Relaxed point defects in BiCuPtS3 (P212121)

Each is one defect in a periodic cell, named by the atoms that it adds and removes. Nearby atoms may have rearranged, and its site needn't be the most stable one. Unless it was free, the lattice is the bulk crystal's, which may come from another functional.

Bi in place of one S atom (Bi17Cu16Pt16S47, charge -1), loosely relaxed in r2SCAN:
96
Lattice="9.9107 -7.752 0 -9.9107 -7.752 0 0 0 -12.637" pbc="T T T"
Cu 4.861 -10.753 -11.865
Cu -5.056 -10.728 -11.88
Cu -0.115 -2.98 -11.865
S -1.375 -12.704 -11.487
Cu -0.409 -10.745 -11.483
S -6.266 -8.833 -11.549
S -1.376 -8.769 -11.52
S 3.727 -8.818 -11.485
S -6.209 -4.918 -11.53
S -1.288 -4.884 -11.491
S 3.661 -4.875 -11.527
S -1.321 -1.086 -11.53
Bi 0.45 -14.607 -10.981
Bi -4.476 -6.875 -10.983
Bi 5.462 -6.811 -11.004
Bi 0.472 -6.852 -10.948
S 1.366 -10.733 -10.086
S -3.661 -2.984 -10.054
S 1.297 -2.971 -10.069
S -3.695 -10.729 -10.042
Pt -2.564 -12.71 -9.46
Pt 2.465 -12.702 -9.504
Pt -7.409 -8.795 -9.488
Pt -2.497 -8.778 -9.458
Pt 2.51 -8.775 -9.476
Pt 7.452 -8.809 -9.47
Pt -2.507 -4.924 -9.467
Pt 2.444 -4.929 -9.499
S -6.236 -6.862 -8.9
S 8.599 -6.861 -8.88
S -1.306 -6.849 -8.877
S 3.667 -6.834 -8.899
Bi -5.453 -10.732 -7.966
Bi -0.491 -10.711 -7.991
Bi 4.483 -10.729 -7.963
Bi -0.466 -2.97 -7.98
S 1.319 -12.7 -7.442
S -8.608 -8.756 -7.449
S -3.701 -8.756 -7.445
S 1.285 -8.763 -7.449
S 6.238 -8.759 -7.446
S 6.21 -4.964 -7.418
S -3.638 -4.944 -7.404
S 1.319 -4.949 -7.428
Cu 0.125 -14.6 -7.099
Cu 0.123 -6.854 -7.091
Cu 5.043 -6.872 -7.082
Cu -4.84 -6.836 -7.093
Cu -2.397 -12.543 -5.581
Cu 2.579 -12.55 -5.555
Cu -2.356 -4.765 -5.535
Cu 2.588 -4.802 -5.547
S -1.279 -10.61 -5.404
S -1.166 -14.434 -5.237
S -6.154 -10.647 -5.178
S 3.759 -10.649 -5.192
S -6.097 -6.694 -5.224
S -1.157 -6.677 -5.226
S 3.797 -6.699 -5.213
S -1.191 -2.86 -5.208
Bi -7.891 -8.659 -4.657
Bi -3.023 -8.605 -4.677
Bi 6.945 -8.645 -4.666
Bi 1.95 -8.73 -4.611
S 1.182 -12.551 -3.752
S -3.73 -12.518 -3.739
S -3.749 -4.774 -3.729
S 1.183 -4.773 -3.749
Pt 0.004 -10.581 -3.341
Pt -0.037 -14.477 -3.166
Pt -4.915 -10.594 -3.163
Pt 4.991 -10.585 -3.168
Pt -4.93 -6.728 -3.167
Pt -0.018 -6.707 -3.167
Pt 4.972 -6.706 -3.178
Pt 0.016 -2.83 -3.178
S -1.182 -8.676 -2.66
S -6.115 -8.666 -2.583
S 8.712 -8.669 -2.596
S 3.793 -8.634 -2.592
Bi 2.991 -12.655 -1.675
Bi -1.908 -12.51 -1.712
Bi 2.958 -4.728 -1.681
Bi -1.989 -4.786 -1.644
S 1.158 -14.558 -1.124
S -3.763 -10.574 -1.105
S 6.116 -10.573 -1.103
S -3.714 -6.764 -1.133
S 1.194 -6.675 -1.118
S 6.168 -6.747 -1.118
S 1.147 -2.801 -1.108
Bi 1.113 -10.457 -0.956
Cu -7.532 -8.663 -0.782
Cu -2.562 -8.673 -0.827
Cu 7.325 -8.657 -0.779
Cu 2.617 -8.335 -0.703

Bi in place of one Cu atom (Bi17Cu15Pt16S48, charge +2), loosely relaxed in r2SCAN:
96
Lattice="9.9107 -7.752 0 -9.9107 -7.752 0 0 0 -12.637" pbc="T T T"
Cu -0.138 -10.705 -11.952
Cu -5.067 -10.733 -11.858
Cu 4.852 -10.708 -11.86
Cu -0.122 -2.982 -11.875
S 3.676 -12.626 -11.6
S -6.243 -8.812 -11.579
S 3.659 -8.802 -11.574
S -1.284 -12.613 -11.506
S -1.31 -8.804 -11.55
S -1.311 -4.866 -11.516
S 3.675 -4.882 -11.521
S -1.288 -1.065 -11.504
Bi 0.515 -14.581 -11.112
Bi -4.484 -6.835 -11.018
Bi 0.461 -6.827 -10.991
Bi 5.422 -6.839 -11.012
S 1.305 -10.664 -10.179
S -3.649 -10.731 -10.064
S 1.325 -3 -10.115
S -3.643 -2.93 -10.059
Pt 2.48 -12.606 -9.593
Pt -7.38 -8.812 -9.547
Pt -2.439 -8.789 -9.484
Pt 2.521 -8.765 -9.526
Pt -2.498 -4.889 -9.474
Pt 2.483 -4.932 -9.494
Pt -2.453 -12.64 -9.444
Pt 7.521 -8.802 -9.418
S -6.272 -6.817 -8.932
S -1.306 -6.826 -8.899
S 3.691 -6.849 -8.903
S 8.668 -6.83 -8.916
Bi -0.488 -10.537 -8.105
Bi -5.405 -10.726 -7.981
Bi 4.54 -10.66 -7.954
Bi -0.453 -3.084 -8.039
S 1.534 -12.309 -7.496
S -3.672 -8.733 -7.468
S 1.314 -8.698 -7.494
S 1.478 -1.265 -7.481
S 6.303 -8.741 -7.388
S 1.346 -4.971 -7.433
S -3.651 -4.93 -7.418
S 6.263 -4.946 -7.425
Cu 5.081 -6.858 -7.093
Cu -4.859 -6.827 -7.12
Cu 0.115 -6.836 -7.101
Bi 0.266 -14.49 -6.735
Cu 2.604 -12.623 -5.468
Cu -2.495 -12.355 -5.538
Cu -2.364 -4.765 -5.544
Cu 2.596 -4.809 -5.535
S -1.179 -10.58 -5.273
S -6.13 -10.671 -5.16
S 3.744 -10.682 -5.167
S -6.107 -6.761 -5.217
S -1.154 -6.678 -5.229
S 3.809 -6.715 -5.222
S -1.162 -2.874 -5.21
S 8.314 -6.6 -4.857
Bi 1.997 -8.68 -4.676
Bi -2.935 -8.633 -4.694
Bi 6.839 -8.856 -4.558
Bi -7.854 -8.788 -4.54
S 1.093 -12.586 -3.756
S -3.77 -4.802 -3.734
S 1.191 -4.803 -3.74
S 6.077 -4.754 -3.687
Pt 0.001 -10.587 -3.222
Pt -0.026 -6.718 -3.16
Pt 0.036 -2.855 -3.164
Pt -0.13 -14.481 -3.059
Pt -4.955 -10.59 -3.114
Pt 4.963 -10.619 -3.144
Pt -4.97 -6.722 -3.148
Pt 4.911 -6.726 -3.145
S -1.185 -8.666 -2.609
S 3.755 -8.675 -2.593
S -6.123 -8.654 -2.543
S -1.213 -0.974 -2.527
Bi 2.939 -12.524 -1.712
Bi 2.947 -4.824 -1.655
Bi -2.054 -12.539 -1.625
Bi -2.001 -4.796 -1.649
S 1.145 -10.569 -1.167
S -8.686 -6.796 -1.152
S -3.799 -10.551 -1.077
S 6.119 -10.582 -1.094
S -3.75 -6.765 -1.13
S 1.176 -6.773 -1.127
S 6.136 -6.787 -1.119
S 1.162 -2.841 -1.098
Cu -7.544 -8.696 -0.777
Cu -2.568 -8.657 -0.792
Cu 2.357 -8.667 -0.795
Cu 7.319 -8.678 -0.715

Bi in place of one Cu atom (Bi17Cu15Pt16S48, charge +1, atomic moments summing to 0.7 μB), loosely relaxed in r2SCAN:
96
Lattice="9.9107 -7.752 0 -9.9107 -7.752 0 0 0 -12.637" pbc="T T T"
Cu -0.143 -10.705 -11.957
Cu -5.065 -10.737 -11.855
Cu 4.855 -10.705 -11.859
Cu -0.132 -2.992 -11.885
S -6.24 -8.817 -11.581
S 3.669 -8.796 -11.575
S -6.229 -4.872 -11.609
S -1.282 -12.615 -11.513
S -1.313 -8.805 -11.55
S -1.316 -4.878 -11.511
S 3.676 -4.886 -11.526
S -1.287 -1.073 -11.509
Bi 0.508 -14.576 -11.063
Bi -4.482 -6.834 -11.021
Bi 0.463 -6.829 -10.985
Bi 5.445 -6.832 -11.001
S 1.307 -10.66 -10.189
S -3.646 -10.739 -10.059
S 1.316 -3.014 -10.124
S -3.644 -2.931 -10.055
Pt 2.48 -12.605 -9.604
Pt -7.394 -8.824 -9.556
Pt -2.45 -12.655 -9.455
Pt -2.45 -8.787 -9.484
Pt 2.524 -8.765 -9.53
Pt -2.512 -4.901 -9.474
Pt 2.483 -4.937 -9.496
Pt 7.514 -8.79 -9.435
S -6.284 -6.822 -8.94
S -1.307 -6.83 -8.897
S 3.697 -6.849 -8.906
S 8.676 -6.836 -8.908
Bi -0.495 -10.552 -8.122
Bi -0.474 -3.089 -8.065
Bi -5.409 -10.728 -7.967
Bi 4.532 -10.659 -7.959
S 1.563 -12.28 -7.5
S -3.688 -8.721 -7.472
S 1.31 -8.699 -7.501
S 1.456 -1.29 -7.498
S 6.298 -8.735 -7.397
S 1.349 -4.969 -7.431
S 6.27 -4.951 -7.43
S -3.662 -4.931 -7.415
Cu 5.075 -6.854 -7.086
Cu -4.885 -6.819 -7.112
Cu 0.116 -6.834 -7.1
Bi 0.398 -14.499 -6.623
Cu -2.361 -4.757 -5.555
Cu 2.594 -12.644 -5.459
Cu -2.483 -12.358 -5.541
Cu 2.595 -4.796 -5.533
S -1.18 -10.57 -5.283
S -6.127 -10.659 -5.174
S 3.743 -10.698 -5.169
S -6.094 -6.765 -5.192
S -1.158 -6.676 -5.233
S 3.8 -6.708 -5.219
S -1.161 -2.867 -5.218
S 8.334 -6.604 -4.869
Bi 1.995 -8.695 -4.688
Bi -2.954 -8.626 -4.694
Bi 6.843 -8.852 -4.57
Bi -7.908 -8.782 -4.53
S 1.084 -12.579 -3.746
S -3.751 -4.796 -3.731
S 1.182 -4.801 -3.74
S 6.079 -4.754 -3.692
Pt 0.009 -10.573 -3.229
Pt -0.029 -6.72 -3.164
Pt 4.917 -6.73 -3.152
Pt 0.027 -2.852 -3.162
Pt -4.951 -10.583 -3.122
Pt 4.967 -10.619 -3.148
Pt -4.941 -6.717 -3.138
Pt -0.143 -14.482 -3.043
S -1.198 -8.661 -2.613
S 3.751 -8.677 -2.597
S -6.118 -8.642 -2.546
S -1.228 -0.977 -2.521
Bi 2.943 -12.533 -1.716
Bi -1.971 -4.778 -1.661
Bi 2.95 -4.819 -1.662
Bi -2.048 -12.547 -1.631
S 1.144 -10.567 -1.166
S 1.22 -14.543 -1.138
S -3.802 -10.557 -1.078
S 6.118 -10.586 -1.094
S -3.738 -6.755 -1.115
S 1.175 -6.773 -1.129
S 6.132 -6.784 -1.117
S 1.16 -2.839 -1.096
Cu -7.546 -8.691 -0.779
Cu -2.574 -8.659 -0.789
Cu 2.359 -8.667 -0.792
Cu 7.308 -8.679 -0.703

Bi in place of one Pt atom (Bi17Cu16Pt15S48, charge +1), loosely relaxed in r2SCAN:
96
Lattice="9.9107 -7.752 0 -9.9107 -7.752 0 0 0 -12.637" pbc="T T T"
Cu -5.089 -10.714 -11.854
Cu 4.85 -10.708 -11.866
Cu -0.128 -2.957 -11.862
Cu -0.081 -10.712 -11.829
S -1.294 -8.802 -11.569
S -1.262 -12.593 -11.459
S -6.267 -8.808 -11.526
S 3.684 -8.785 -11.524
S -6.21 -4.878 -11.497
S -1.301 -4.863 -11.524
S 3.655 -4.863 -11.492
S -1.325 -1.05 -11.539
Bi 0.469 -6.81 -10.995
Bi 0.483 -14.62 -10.949
Bi -4.484 -6.847 -10.941
Bi 5.407 -6.818 -10.889
S -3.652 -10.716 -10.075
S 1.352 -10.71 -10.087
S -3.651 -2.959 -10.078
S 1.284 -2.955 -10.065
Pt -2.489 -12.658 -9.459
Pt 2.463 -12.665 -9.493
Pt -7.415 -8.786 -9.472
Pt -2.435 -8.787 -9.505
Pt 2.512 -8.775 -9.485
Pt 7.455 -8.785 -9.478
Pt -2.487 -4.899 -9.487
Pt 2.448 -4.889 -9.467
S -6.261 -6.839 -8.878
S -1.286 -6.832 -8.907
S 3.632 -6.824 -8.868
S 8.613 -6.847 -8.879
Bi -0.514 -10.716 -8.115
Bi -5.412 -10.703 -7.988
Bi 4.498 -10.714 -8.002
Bi -0.464 -2.949 -7.974
S 1.289 -12.692 -7.462
S -3.659 -8.724 -7.505
S 1.269 -8.743 -7.493
S 6.249 -8.749 -7.45
S -8.612 -8.751 -7.44
S -3.627 -4.915 -7.432
S 1.309 -4.916 -7.414
S 6.252 -4.945 -7.42
Cu 0.123 -14.599 -7.094
Cu 5.075 -6.851 -7.098
Cu -4.797 -6.818 -7.116
Cu 0.13 -6.828 -7.105
Cu 2.648 -12.594 -5.671
Cu 2.598 -4.739 -5.558
Cu -2.374 -12.535 -5.527
S -1.237 -10.599 -5.461
Cu -2.378 -4.758 -5.541
S -6.048 -6.751 -5.252
S 3.794 -6.666 -5.25
S -1.142 -14.45 -5.215
S 3.743 -10.651 -5.225
S -6.087 -10.63 -5.202
S -1.135 -6.638 -5.242
S -1.188 -2.872 -5.189
Bi 2.039 -8.623 -4.801
Bi -7.867 -8.69 -4.676
Bi 6.977 -8.667 -4.682
Bi -2.933 -8.614 -4.743
S 1.372 -12.752 -3.811
S -3.788 -4.797 -3.749
S 6.148 -4.826 -3.702
S 1.225 -4.731 -3.742
Pt -4.895 -10.609 -3.156
Pt 4.952 -10.602 -3.194
Pt 4.882 -6.756 -3.178
Pt -4.979 -6.731 -3.159
Pt -0.026 -6.607 -3.162
Pt 0.032 -2.812 -3.162
Pt 0.008 -14.514 -3.147
Bi -0.249 -10.851 -2.931
S -6.119 -8.686 -2.582
S 3.719 -8.688 -2.647
S 8.698 -8.661 -2.568
S -1.284 -8.433 -2.565
Bi -2.037 -4.787 -1.655
Bi 3.039 -12.603 -1.624
Bi 2.951 -4.743 -1.631
Bi -2.225 -12.793 -1.44
S 1.199 -14.514 -1.097
S -3.794 -10.586 -1.075
S 6.075 -10.586 -1.125
S 5.932 -6.928 -1.072
S -3.833 -6.725 -1.087
S 1.197 -6.702 -1.129
S 1.149 -2.795 -1.092
S 1.38 -10.538 -0.898
Cu -7.525 -8.655 -0.777
Cu 7.306 -8.701 -0.776
Cu -2.637 -8.622 -0.762
Cu 2.443 -8.55 -0.772

Pt in place of one S atom (Bi16Cu16Pt17S47, charge +2), loosely relaxed in r2SCAN:
96
Lattice="9.9107 -7.752 0 -9.9107 -7.752 0 0 0 -12.637" pbc="T T T"
Cu -5.118 -10.729 -11.863
Cu 4.909 -10.739 -11.876
Cu -0.13 -2.979 -11.863
Cu -0.173 -10.776 -11.782
S -1.301 -12.668 -11.582
S -1.286 -8.811 -11.553
S -6.262 -8.809 -11.492
S 3.707 -8.834 -11.519
S -1.304 -4.875 -11.49
S 3.63 -4.879 -11.507
S -1.319 -1.073 -11.527
S -6.127 -4.896 -11.396
Bi 0.477 -14.664 -10.959
Bi -4.414 -6.923 -10.872
Bi 0.468 -6.819 -10.948
Bi 5.425 -6.798 -10.949
S -3.663 -10.719 -10.096
S 1.367 -10.724 -10.141
S 1.283 -2.961 -10.059
S -3.644 -2.953 -10.034
Pt 2.471 -12.67 -9.45
Pt -2.486 -12.647 -9.509
Pt -7.433 -8.78 -9.456
Pt -2.459 -8.799 -9.492
Pt 2.524 -8.787 -9.502
Pt 7.462 -8.773 -9.464
Pt -2.506 -4.913 -9.459
Pt 2.439 -4.911 -9.471
S -1.307 -6.847 -8.883
S 3.652 -6.837 -8.884
S 8.622 -6.823 -8.9
S -6.26 -6.848 -8.846
Bi -5.431 -10.723 -8.002
Bi -0.48 -10.689 -8.04
Bi 4.517 -10.698 -7.951
Bi -0.465 -2.965 -7.967
S 1.286 -8.755 -7.489
S -3.691 -8.74 -7.484
S 6.272 -4.943 -7.458
S 1.28 -12.67 -7.396
S -8.638 -8.741 -7.433
S 6.264 -8.728 -7.43
S -3.651 -4.945 -7.402
S 1.299 -4.934 -7.416
Cu 0.102 -14.582 -7.089
Cu -4.858 -6.836 -7.055
Cu 0.126 -6.849 -7.104
Cu 5.066 -6.831 -7.087
Cu -2.41 -12.53 -5.542
Cu 2.583 -12.544 -5.528
Cu -2.368 -4.781 -5.533
Cu 2.57 -4.794 -5.533
S -1.287 -10.572 -5.367
S -1.166 -14.423 -5.214
S 3.746 -10.656 -5.167
S -6.177 -10.635 -5.224
S -6.135 -6.692 -5.184
S -1.157 -6.689 -5.239
S 3.76 -6.713 -5.236
S -1.2 -2.881 -5.19
Bi -7.934 -8.673 -4.666
Bi 1.958 -8.699 -4.7
Bi 6.97 -8.668 -4.667
Bi -3 -8.593 -4.709
S 6.049 -4.811 -3.786
S -3.76 -4.794 -3.721
S 1.154 -4.805 -3.737
S 1.163 -12.482 -3.589
Pt -0.104 -10.594 -3.363
Pt 0.016 -14.481 -3.186
Pt -4.982 -10.6 -3.192
Pt 4.877 -6.751 -3.167
Pt -0.047 -6.743 -3.173
Pt -0.001 -2.85 -3.16
Pt 4.964 -10.605 -3.15
Pt -4.976 -6.723 -3.127
S -6.15 -8.669 -2.597
S -1.217 -8.703 -2.638
S 3.707 -8.704 -2.609
S 8.752 -8.649 -2.591
Bi -2.16 -12.523 -1.678
Bi -1.982 -4.806 -1.644
Bi 2.894 -4.788 -1.646
Bi 3.371 -12.557 -1.41
Pt 0.72 -12.032 -1.303
S 1.255 -14.516 -1.112
S 6.155 -10.551 -1.109
S -3.867 -10.543 -1.113
S -3.742 -6.778 -1.084
S 6.083 -6.8 -1.13
S 1.107 -6.741 -1.101
S 1.14 -2.803 -1.099
Cu -7.466 -8.726 -0.751
Cu -2.556 -8.694 -0.794
Cu 7.354 -8.63 -0.791
Cu 2.668 -8.236 -0.706

Pt in place of one S atom (Bi16Cu16Pt17S47, charge -2), loosely relaxed in r2SCAN:
96
Lattice="9.9107 -7.752 0 -9.9107 -7.752 0 0 0 -12.637" pbc="T T T"
Cu -5.033 -10.73 -11.864
Cu -0.152 -10.703 -11.875
Cu 4.859 -10.716 -11.889
Cu -0.127 -2.973 -11.855
S -1.261 -12.621 -11.457
S 3.682 -12.613 -11.506
S -6.204 -8.806 -11.48
S -1.314 -8.796 -11.511
S 3.652 -8.815 -11.539
S -1.286 -4.878 -11.488
S 3.672 -4.859 -11.505
S -1.312 -1.089 -11.459
Bi 0.621 -14.659 -11.059
Bi -4.463 -6.784 -10.957
Bi 0.477 -6.84 -10.957
Bi 5.447 -6.833 -10.962
S 1.314 -10.723 -10.085
S 1.31 -2.94 -10.059
S -3.672 -10.677 -10.03
S -3.688 -2.992 -10.044
Pt -2.552 -12.657 -9.478
Pt 2.504 -12.652 -9.471
Pt 2.499 -8.786 -9.487
Pt -2.5 -4.918 -9.458
Pt 2.452 -4.899 -9.479
Pt -7.367 -8.776 -9.442
Pt -2.45 -8.761 -9.449
Pt 7.399 -8.807 -9.441
S -6.206 -6.826 -8.86
S -1.268 -6.83 -8.86
S 3.651 -6.835 -8.895
S 8.535 -6.844 -8.942
Bi 4.423 -10.78 -7.998
Bi -0.452 -10.743 -7.994
Bi -5.469 -10.64 -7.962
Bi -0.458 -2.911 -7.976
S 6.169 -4.916 -7.452
S 1.329 -12.702 -7.42
S 1.3 -8.756 -7.444
S -8.61 -8.722 -7.421
S -3.654 -8.725 -7.419
S 6.158 -8.742 -7.425
S -3.639 -4.931 -7.399
S 1.315 -4.922 -7.415
Cu 0.079 -14.594 -7.224
Cu 0.137 -6.844 -7.054
Cu 5.006 -6.825 -7.06
Cu -4.828 -6.831 -7.035
Cu -2.495 -12.461 -5.583
Cu 2.641 -12.482 -5.572
S -1.34 -14.406 -5.483
Cu -2.363 -4.755 -5.529
Cu 2.58 -4.72 -5.534
S -6.167 -10.57 -5.151
S -1.243 -10.592 -5.226
S 3.808 -10.591 -5.183
S -6.104 -6.653 -5.179
S -1.154 -6.667 -5.199
S 3.779 -6.64 -5.172
S -1.194 -2.841 -5.19
Bi 6.916 -8.634 -4.736
Bi 2.035 -8.665 -4.641
Bi -7.961 -8.556 -4.589
Bi -2.984 -8.621 -4.633
S 1.16 -12.46 -3.85
S -3.766 -12.493 -3.698
S -3.756 -4.755 -3.709
S 1.177 -4.764 -3.725
Pt -0.073 -14.38 -3.498
Pt -0.01 -10.557 -3.206
Pt 5.02 -10.55 -3.157
Pt 0.025 -2.803 -3.161
Pt -4.947 -10.561 -3.11
Pt -4.961 -6.674 -3.114
Pt -0.017 -6.699 -3.137
Pt 4.942 -6.671 -3.116
S -1.198 -8.634 -2.576
S 3.797 -8.646 -2.565
S 8.837 -8.556 -2.602
S -6.161 -8.608 -2.539
Bi 2.571 -12.918 -1.602
Bi -1.874 -12.588 -1.614
Bi -2.002 -4.76 -1.636
Bi 2.954 -4.777 -1.647
Pt 0.687 -14.662 -1.094
S -3.761 -10.564 -1.079
S 1.113 -10.608 -1.119
S 6.155 -10.519 -1.101
S 1.21 -6.776 -1.112
S -3.743 -6.736 -1.094
S 6.195 -6.745 -1.111
S 1.141 -2.816 -1.087
Cu -2.583 -8.654 -0.757
Cu 2.362 -8.714 -0.786
Cu 7.427 -8.612 -0.77
Cu -7.47 -8.762 -0.664

Pt in place of one S atom (Bi16Cu16Pt17S47, charge +1, atomic moments summing to 0.8 μB), loosely relaxed in r2SCAN:
96
Lattice="9.9107 -7.752 0 -9.9107 -7.752 0 0 0 -12.637" pbc="T T T"
Cu 4.91 -10.756 -11.881
Cu -5.117 -10.731 -11.86
Cu -0.126 -2.974 -11.857
Cu -0.175 -10.771 -11.821
S -1.356 -12.656 -11.51
S 3.708 -8.854 -11.509
S -6.276 -8.814 -11.513
S -1.292 -8.82 -11.548
S -6.147 -4.91 -11.466
S -1.297 -4.878 -11.495
S 3.635 -4.887 -11.503
S -1.323 -1.072 -11.524
Bi 0.445 -14.621 -10.969
Bi 0.464 -6.837 -10.951
Bi -4.434 -6.913 -10.915
Bi 5.431 -6.809 -10.932
S -3.687 -10.725 -10.072
S 1.346 -10.732 -10.149
S 1.288 -2.966 -10.054
S -3.644 -2.967 -10.041
Pt -2.527 -12.665 -9.466
Pt 2.473 -12.676 -9.49
Pt -7.424 -8.785 -9.465
Pt -2.465 -8.806 -9.487
Pt 2.51 -8.801 -9.496
Pt 7.453 -8.783 -9.463
Pt -2.504 -4.923 -9.466
Pt 2.438 -4.92 -9.469
S -1.305 -6.856 -8.884
S -6.253 -6.849 -8.876
S 3.645 -6.85 -8.88
S 8.605 -6.834 -8.88
Bi -5.441 -10.718 -7.972
Bi -0.484 -10.71 -8.048
Bi 4.502 -10.716 -7.963
Bi -0.467 -2.965 -7.968
S 1.277 -8.766 -7.482
S -3.685 -8.747 -7.472
S 1.306 -12.682 -7.43
S -8.626 -8.746 -7.437
S 6.246 -8.74 -7.434
S -3.64 -4.944 -7.406
S 1.301 -4.939 -7.411
S 6.239 -4.943 -7.411
Cu 0.117 -14.587 -7.091
Cu 0.125 -6.854 -7.099
Cu -4.845 -6.839 -7.083
Cu 5.049 -6.845 -7.075
Cu 2.599 -12.551 -5.555
Cu -2.4 -12.514 -5.526
Cu -2.364 -4.78 -5.531
Cu 2.571 -4.789 -5.528
S -1.232 -10.588 -5.355
S -1.159 -14.418 -5.221
S -6.175 -10.633 -5.2
S 3.758 -10.648 -5.187
S -6.104 -6.7 -5.205
S -1.153 -6.69 -5.229
S 3.762 -6.707 -5.219
S -1.199 -2.875 -5.191
Bi -7.923 -8.651 -4.66
Bi 1.949 -8.713 -4.685
Bi 6.973 -8.652 -4.672
Bi -2.966 -8.62 -4.695
S 6.075 -4.795 -3.751
S 1.214 -12.531 -3.703
S -3.755 -4.788 -3.723
S 1.156 -4.796 -3.731
Pt -0.027 -10.604 -3.34
Pt 0.018 -14.484 -3.184
Pt -4.976 -10.588 -3.171
Pt 4.973 -10.595 -3.16
Pt -0.033 -6.742 -3.165
Pt 4.889 -6.737 -3.153
Pt 0.002 -2.839 -3.161
Pt -4.965 -6.72 -3.138
S -6.153 -8.65 -2.582
S -1.178 -8.722 -2.627
S 3.719 -8.695 -2.607
S 8.74 -8.646 -2.591
Bi -2.137 -12.513 -1.62
Bi -1.977 -4.803 -1.647
Bi 2.9 -4.769 -1.644
Bi 3.265 -12.486 -1.521
Pt 0.66 -11.993 -1.269
S 1.207 -14.481 -1.108
S 6.153 -10.557 -1.115
S -3.857 -10.533 -1.097
S -3.729 -6.776 -1.103
S 6.093 -6.797 -1.115
S 1.124 -6.738 -1.098
S 1.135 -2.789 -1.097
Cu -7.508 -8.677 -0.756
Cu -2.548 -8.687 -0.797
Cu 7.349 -8.638 -0.785
Cu 2.677 -8.245 -0.696

Pt in place of one S atom (Bi16Cu16Pt17S47, charge -1, atomic moments summing to 0.8 μB), loosely relaxed in r2SCAN:
96
Lattice="9.9107 -7.752 0 -9.9107 -7.752 0 0 0 -12.637" pbc="T T T"
Cu -5.049 -10.716 -11.871
Cu -0.147 -10.688 -11.869
Cu 4.859 -10.712 -11.881
Cu -0.127 -2.966 -11.856
S -1.275 -12.603 -11.467
S 3.674 -12.601 -11.483
S -6.21 -8.793 -11.474
S -1.321 -8.787 -11.517
S 3.652 -8.813 -11.537
S -1.289 -4.866 -11.49
S 3.661 -4.852 -11.506
S -1.311 -1.071 -11.479
Bi 0.57 -14.605 -11.062
Bi 0.469 -6.834 -10.957
Bi 5.425 -6.828 -10.971
Bi -4.466 -6.778 -10.946
S 1.307 -10.71 -10.074
S 1.305 -2.934 -10.057
S -3.666 -10.684 -10.047
S -3.674 -2.968 -10.049
Pt -2.537 -12.651 -9.478
Pt 2.479 -12.649 -9.46
Pt -2.452 -8.766 -9.453
Pt 2.501 -8.777 -9.483
Pt -2.498 -4.902 -9.457
Pt 2.451 -4.891 -9.475
Pt -7.384 -8.764 -9.443
Pt 7.424 -8.788 -9.45
S -6.224 -6.817 -8.854
S -1.285 -6.826 -8.866
S 3.649 -6.826 -8.895
S 8.565 -6.83 -8.934
Bi -5.451 -10.655 -7.975
Bi -0.456 -10.726 -7.982
Bi 4.446 -10.746 -7.987
Bi -0.458 -2.928 -7.971
S 1.322 -12.686 -7.404
S -8.618 -8.719 -7.428
S -3.66 -8.724 -7.425
S 1.298 -8.742 -7.446
S 6.186 -8.735 -7.427
S -3.641 -4.92 -7.4
S 1.308 -4.923 -7.415
S 6.201 -4.912 -7.434
Cu 0.087 -14.583 -7.199
Cu 0.124 -6.839 -7.064
Cu 5.018 -6.822 -7.074
Cu -4.828 -6.824 -7.043
Cu -2.459 -12.483 -5.565
S -1.319 -14.424 -5.456
Cu 2.628 -12.482 -5.546
Cu -2.364 -4.765 -5.528
Cu 2.573 -4.736 -5.533
S -6.166 -10.588 -5.174
S -1.228 -10.604 -5.215
S 3.805 -10.594 -5.193
S -6.106 -6.651 -5.181
S -1.151 -6.672 -5.198
S 3.782 -6.649 -5.187
S -1.197 -2.853 -5.186
Bi 6.912 -8.667 -4.717
Bi 2.026 -8.66 -4.649
Bi -7.938 -8.585 -4.627
Bi -2.969 -8.63 -4.642
S 1.156 -12.481 -3.818
S -3.776 -12.501 -3.705
S -3.76 -4.763 -3.711
S 1.172 -4.765 -3.723
Pt -0.099 -14.377 -3.466
Pt -0.002 -10.569 -3.19
Pt 5.032 -10.547 -3.169
Pt 0.026 -2.8 -3.164
Pt -4.938 -10.561 -3.139
Pt -4.963 -6.682 -3.118
Pt -0.018 -6.7 -3.135
Pt 4.936 -6.683 -3.127
S 3.791 -8.653 -2.571
S -6.153 -8.619 -2.563
S -1.189 -8.641 -2.576
S 8.823 -8.564 -2.588
Bi 2.612 -12.904 -1.555
Bi -1.926 -12.565 -1.63
Bi -2.009 -4.765 -1.635
Bi 2.949 -4.797 -1.648
Pt 0.757 -14.71 -1.1
S -3.778 -10.561 -1.094
S 1.121 -10.615 -1.107
S 6.144 -10.526 -1.103
S 1.211 -6.787 -1.112
S -3.751 -6.739 -1.093
S 6.176 -6.743 -1.115
S 1.138 -2.828 -1.089
Cu -2.583 -8.654 -0.77
Cu 2.368 -8.722 -0.785
Cu 7.392 -8.619 -0.773
Cu -7.413 -8.826 -0.693
